Relaxed structures from a DFT study of CH2C adsorbed on Si-terminated NiSi2(111)

They can include metastable forms and reference structures, such as a clean host or a free molecule. Learned potentials proposed many of the starting structures, and made any amorphous part.

A slab (C2H2Ni36Si72), relaxed in rev-vdW-DF2 with the first 54 atoms held:
112
Lattice="11.5344 0 0 -5.7672 9.9891 0 0 0 27.5" pbc="T T F"
Si 0 2.22 6
Si 3.845 2.22 6
Si 7.69 2.22 6
Si -1.922 5.55 6
Si 1.922 5.55 6
Si 5.767 5.55 6
Si -3.845 8.879 6
Si 0 8.879 6
Si 3.845 8.879 6
Ni 1.922 1.11 6.785
Ni 5.767 1.11 6.785
Ni 9.612 1.11 6.785
Ni 0 4.44 6.785
Ni 3.845 4.44 6.785
Ni 7.69 4.44 6.785
Ni -1.922 7.769 6.785
Ni 1.922 7.769 6.785
Ni 5.767 7.769 6.785
Si 0 0 7.57
Si 3.845 0 7.57
Si 7.69 0 7.57
Si -1.922 3.33 7.57
Si 1.922 3.33 7.57
Si 5.767 3.33 7.57
Si -3.845 6.659 7.57
Si 0 6.659 7.57
Si 3.845 6.659 7.57
Si 1.922 1.11 9.139
Si 5.767 1.11 9.139
Si 9.612 1.11 9.139
Si 0 4.44 9.139
Si 3.845 4.44 9.139
Si 7.69 4.44 9.139
Si -1.922 7.769 9.139
Si 1.922 7.769 9.139
Si 5.767 7.769 9.139
Ni 0 0 9.924
Ni 3.845 0 9.924
Ni 7.69 0 9.924
Ni -1.922 3.33 9.924
Ni 1.922 3.33 9.924
Ni 5.767 3.33 9.924
Ni -3.845 6.659 9.924
Ni 0 6.659 9.924
Ni 3.845 6.659 9.924
Si 0 2.22 10.709
Si 3.845 2.22 10.709
Si 7.69 2.22 10.709
Si -1.922 5.55 10.709
Si 1.922 5.55 10.709
Si 5.767 5.55 10.709
Si -3.845 8.879 10.709
Si 0 8.879 10.709
Si 3.845 8.879 10.709
Si 0.045 0.005 12.28
Si -1.895 3.314 12.279
Si 1.94 3.288 12.28
Si 5.796 3.311 12.283
Si -3.814 6.643 12.283
Si 0.024 6.63 12.269
Si 3.892 6.632 12.277
Si -1.915 9.984 12.262
Si 1.96 9.983 12.269
Ni 1.958 5.485 13.03
Ni -0.009 8.884 13.009
Ni 3.918 8.881 13.03
Ni 0.01 2.214 13.125
Ni 3.874 2.197 13.081
Ni 7.722 2.2 13.065
Ni -1.889 5.531 13.065
Ni 5.81 5.525 13.072
Ni -3.81 8.865 13.081
Si 1.953 7.751 13.613
Si 1.945 1.097 13.891
Si 5.801 1.091 13.873
Si 9.629 1.086 13.922
Si 0.029 4.437 13.921
Si 3.882 4.416 13.861
Si 7.738 4.412 13.875
Si -1.889 7.749 13.873
Si 5.806 7.749 13.861
Si 0.045 8.853 15.348
Si 1.983 5.478 15.419
Si 3.937 8.863 15.419
Si 0.012 2.213 15.531
Si 3.903 2.169 15.473
Si 7.734 2.198 15.463
Si -1.882 5.522 15.463
Si 5.837 5.509 15.469
Si -3.772 8.855 15.473
Ni 2.013 7.717 15.781
Ni 5.84 1.031 16.194
Ni 1.952 1.093 16.194
Ni 3.914 4.396 16.167
Ni 7.742 4.41 16.176
Ni -1.817 7.745 16.194
Ni 5.84 7.731 16.167
Ni 9.601 1.04 16.265
Ni 0.055 4.484 16.264
Si -1.884 3.308 16.946
Si 1.98 3.324 16.934
Si 5.824 3.272 16.909
Si -3.767 6.639 16.909
Si 3.854 6.654 16.869
Si -5.733 9.942 16.934
Si -1.872 9.96 16.933
Si 0.219 6.85 17.059
Si 1.867 9.704 17.059
C 1.688 7.905 17.774
C 2.853 7.233 18.471
H 2.578 6.361 19.084
H 3.472 7.911 19.081

A slab (C2H2Ni36Si72), relaxed in rev-vdW-DF2 with the first 54 atoms held:
112
Lattice="11.5344 0 0 -5.7672 9.9891 0 0 0 27.5" pbc="T T F"
Si 0 2.22 6
Si 3.845 2.22 6
Si 7.69 2.22 6
Si -1.922 5.55 6
Si 1.922 5.55 6
Si 5.767 5.55 6
Si -3.845 8.879 6
Si 0 8.879 6
Si 3.845 8.879 6
Ni 1.922 1.11 6.785
Ni 5.767 1.11 6.785
Ni 9.612 1.11 6.785
Ni 0 4.44 6.785
Ni 3.845 4.44 6.785
Ni 7.69 4.44 6.785
Ni -1.922 7.769 6.785
Ni 1.922 7.769 6.785
Ni 5.767 7.769 6.785
Si 0 0 7.57
Si 3.845 0 7.57
Si 7.69 0 7.57
Si -1.922 3.33 7.57
Si 1.922 3.33 7.57
Si 5.767 3.33 7.57
Si -3.845 6.659 7.57
Si 0 6.659 7.57
Si 3.845 6.659 7.57
Si 1.922 1.11 9.139
Si 5.767 1.11 9.139
Si 9.612 1.11 9.139
Si 0 4.44 9.139
Si 3.845 4.44 9.139
Si 7.69 4.44 9.139
Si -1.922 7.769 9.139
Si 1.922 7.769 9.139
Si 5.767 7.769 9.139
Ni 0 0 9.924
Ni 3.845 0 9.924
Ni 7.69 0 9.924
Ni -1.922 3.33 9.924
Ni 1.922 3.33 9.924
Ni 5.767 3.33 9.924
Ni -3.845 6.659 9.924
Ni 0 6.659 9.924
Ni 3.845 6.659 9.924
Si 0 2.22 10.709
Si 3.845 2.22 10.709
Si 7.69 2.22 10.709
Si -1.922 5.55 10.709
Si 1.922 5.55 10.709
Si 5.767 5.55 10.709
Si -3.845 8.879 10.709
Si 0 8.879 10.709
Si 3.845 8.879 10.709
Si -1.887 3.306 12.276
Si 1.953 3.307 12.275
Si 5.795 3.305 12.276
Si -3.814 6.638 12.274
Si 0.03 6.641 12.267
Si 3.879 6.639 12.267
Si -5.731 9.969 12.275
Si -1.896 9.969 12.274
Si 1.954 9.973 12.27
Ni 1.956 5.537 13.044
Ni 0.039 2.193 13.075
Ni 3.871 2.193 13.074
Ni 7.723 2.2 13.069
Ni -1.887 5.527 13.064
Ni 5.798 5.524 13.063
Ni -3.812 8.855 13.07
Ni 0.034 8.858 13.055
Ni 3.878 8.856 13.053
Si 0.04 4.417 13.845
Si 3.876 4.416 13.846
Si 1.958 7.755 13.844
Si 1.959 1.074 13.898
Si 5.799 1.087 13.855
Si 9.651 1.085 13.857
Si 7.725 4.419 13.859
Si -1.884 7.746 13.852
Si 5.8 7.743 13.851
Si -1.861 5.495 15.447
Si 5.808 5.495 15.445
Si 1.974 5.587 15.406
Si 0.047 8.848 15.427
Si 3.901 8.851 15.427
Si 0.068 2.182 15.453
Si 3.88 2.185 15.451
Si 7.741 2.193 15.452
Si -3.795 8.828 15.451
Ni 0.085 4.407 16.146
Ni 3.865 4.406 16.147
Ni 1.975 1.021 16.239
Ni 5.808 1.084 16.158
Ni 9.673 1.086 16.16
Ni 7.742 4.399 16.165
Ni -1.862 7.716 16.155
Ni 5.81 7.715 16.153
Ni 1.975 7.779 16.157
Si -1.852 3.309 16.922
Si 5.8 3.307 16.921
Si -3.794 6.613 16.878
Si 0.071 6.615 16.893
Si 3.876 6.615 16.889
Si -1.834 9.921 16.911
Si 5.781 9.92 16.915
Si 1.973 9.978 16.868
Si 1.975 3.366 16.969
C 1.971 1.898 18.041
C 1.972 1.5 19.314
H 1.973 0.445 19.608
H 1.97 2.229 20.133
